Relaxed structures: PbTiO3/LaGaO3 on K0.5Ag0.5Ta0.75Sb0.25O3(001)

Each layer is strained to the substrate's lattice, and an alloy is one ordered cell. In a superlattice, the layers' middles were held while the interfaces relaxed.

Bulk LaGaO3, strained in its (001) plane, started from a⁻a⁻c⁺ tilts (LaGaO3), relaxed in r2SCAN:
{"group": "Pnma", "cell": {"a": 5.59, "b": 7.687, "c": 5.59}, "sites": [["Ga", "4a", 0, 0, 0], ["La", "4c", 0.0239, 0.75, 0.4947], ["O", "4c", 0.0116, 0.25, 0.0724], ["O", "8d", 0.2256, 0.0383, 0.7264]]}

Bulk LaGaO3, strained in its (001) plane, started from a⁻a⁻c⁻ tilts (LaGaO3), relaxed in r2SCAN:
{"group": "C2/c", "cell": {"a": 9.485, "b": 5.59, "c": 5.59, "beta": 126.08}, "sites": [["Ga", "4d", 0.25, 0.25, 0.5], ["La", "4e", 0, 0.2558, 0.75], ["O", "4e", 0, 0.1748, 0.25], ["O", "8f", 0.2098, 0.4993, 0.2092]]}

A superlattice of the two layers (11 Ga, 11 La, 72 O, 13 Pb and 13 Ti atoms), relaxed in r2SCAN:
120
Lattice="5.59 0 0 0 5.59 0 0 0 46.599" pbc="T T T"
Ga 5.588 5.525 0.005
O 4.148 1.382 0.285
O 4.228 4.144 0.309
O 0.359 0.058 1.944
La 5.576 2.696 1.923
O 2.457 2.833 1.943
La 2.799 5.482 1.918
O 4.042 1.254 3.571
O 4.337 4.044 3.569
Ga 5.577 0.011 3.85
Ga 2.807 2.802 3.866
O 1.25 1.557 4.129
O 1.548 4.348 4.118
La 2.765 0.139 5.766
O 3.197 2.733 5.775
La 0.031 2.936 5.768
O 5.19 5.525 5.768
O 1.265 1.534 7.393
O 1.53 4.329 7.393
Ga 0 0 7.687
Ga 2.795 2.795 7.687
O 4.06 1.261 7.981
O 4.325 4.056 7.981
O 0.405 0.065 9.608
La 5.56 2.662 9.608
O 2.39 2.86 9.608
La 2.825 5.457 9.608
O 4.06 1.261 11.236
O 4.325 4.056 11.236
Ga 0 0 11.53
Ga 2.795 2.795 11.53
O 1.265 1.534 11.824
O 1.53 4.329 11.824
La 2.765 0.133 13.452
O 3.2 2.73 13.452
La 0.03 2.928 13.452
O 5.185 5.525 13.452
O 1.255 1.54 15.074
O 1.535 4.334 15.087
Ga 5.584 0.001 15.368
Ga 2.799 2.79 15.368
O 4.047 1.245 15.659
O 4.328 4.049 15.666
O 0.387 0.07 17.282
La 5.571 2.666 17.294
O 2.411 2.835 17.279
La 2.817 5.452 17.301
O 4.071 1.272 18.946
O 4.317 4.042 18.954
Ga 2.773 2.784 19.201
Ga 5.587 5.583 19.201
O 1.467 4.265 19.417
O 1.228 1.545 19.467
Pb 2.73 0.125 21.04
La 5.586 2.928 21.094
O 3.096 2.751 21.159
O 5.348 5.498 21.167
O 1.323 1.411 22.873
O 1.385 4.122 22.909
Ti 5.56 0.128 23.057
Ti 2.815 2.921 23.06
O 4.168 1.336 23.2
O 4.248 4.086 23.205
O 2.639 2.686 25.042
O 0.155 5.494 25.043
Pb 2.799 0.245 25.065
Pb 0.023 3.028 25.056
O 4.179 1.32 26.912
O 4.198 4.123 26.912
Ti 0.006 0.129 27
Ti 2.798 2.927 27.005
O 1.419 1.312 27.103
O 1.378 4.11 27.103
Pb 2.799 0.172 28.981
O 2.923 2.721 28.967
Pb 0.007 2.969 28.984
O 5.46 5.512 28.968
O 1.394 1.401 30.833
O 1.401 4.196 30.833
Ti 0 0 30.931
Ti 2.795 2.795 30.931
O 4.189 1.394 31.028
O 4.196 4.189 31.028
Pb 2.805 0.001 32.889
O 2.663 2.794 32.889
Pb 5.58 2.796 32.889
O 0.132 5.589 32.889
Ti 0 0 34.848
O 4.189 1.394 34.75
Ti 2.795 2.795 34.848
O 4.196 4.189 34.75
O 1.394 1.401 34.945
O 1.401 4.196 34.945
O 5.458 0.001 36.806
Pb 0.01 2.794 36.806
O 2.927 2.796 36.806
Pb 2.785 5.589 36.806
O 1.382 1.475 38.672
O 1.42 4.271 38.676
O 4.196 1.453 38.849
Ti 2.8 2.685 38.757
O 4.191 4.245 38.847
Ti 5.579 5.477 38.774
O 0.129 0.098 40.732
Pb 0.002 2.547 40.724
O 2.677 2.891 40.733
Pb 2.757 5.351 40.726
O 4.217 1.471 42.596
O 4.178 4.256 42.6
Ti 2.801 2.657 42.68
Ti 5.564 5.447 42.728
O 1.389 1.475 42.793
O 1.42 4.268 42.797
Pb 5.578 2.562 44.633
Pb 2.739 5.369 44.648
O 5.43 0.093 44.652
O 2.979 2.866 44.656
O 1.367 1.464 46.511
O 1.487 4.244 46.509
Ti 2.757 2.732 46.588
